Relaxed structures: P4/nmm TaMoN(001) on Fm-3m NbN(100)

1 cell of TaMoN(001) on 1 of NbN(100), with [010] along [011]; the film is strained by +1.4% and +1.4% in the plane and −0.7% along its normal. The learned potential PET-MAD placed the film on the substrate, for up to three pairs of terminations. DFT then relaxed up to 6 Å on each side of the interface, with the rest of the substrate held and the rest of the film rigid, and the same atoms of each slab alone.

The interface (4 Mo, 10 N, 6 Nb and 4 Ta atoms), relaxed in r2SCAN+rVV10:
24
Lattice="3.1143 0 0 0 3.1143 0 0 0 40.32" pbc="T T F"
N 0.008 0.002 6.746
Nb 1.563 1.558 7.021
Nb 0.001 0.001 8.944
N 1.558 1.559 9.132
N 0 0 11.297
Nb 1.557 1.557 11.297
Nb 3.052 2.714 13.376
N 1.498 1.198 13.594
N 3.09 2.898 15.591
Nb 1.536 1.355 15.82
Nb 3.064 2.673 17.795
N 1.51 1.124 18.108
N 3.075 2.718 20.054
Ta 1.518 1.168 20.334
Mo 3.079 2.723 22.197
Mo 1.522 1.169 23.672
Ta 3.08 2.723 25.503
N 1.522 1.166 25.838
N 3.08 2.723 27.741
Ta 1.523 1.166 28.078
Mo 3.073 2.719 29.905
Mo 1.518 1.161 31.374
Ta 3.077 2.716 33.185
N 1.519 1.159 33.548

The strained slab of P4/nmm TaMoN(001) alone (4 Mo, 4 N and 4 Ta atoms), relaxed in r2SCAN+rVV10:
12
Lattice="3.1143 0 0 0 3.1143 0 0 0 26.88" pbc="T T F"
N 3.105 2.835 6.667
Ta 1.549 1.278 7.047
Mo 3.104 2.835 8.842
Mo 1.547 1.279 10.329
Ta 3.105 2.836 12.153
N 1.547 1.279 12.489
N 3.105 2.836 14.392
Ta 1.547 1.279 14.728
Mo 3.098 2.832 16.555
Mo 1.543 1.274 18.025
Ta 3.102 2.829 19.836
N 1.544 1.272 20.199
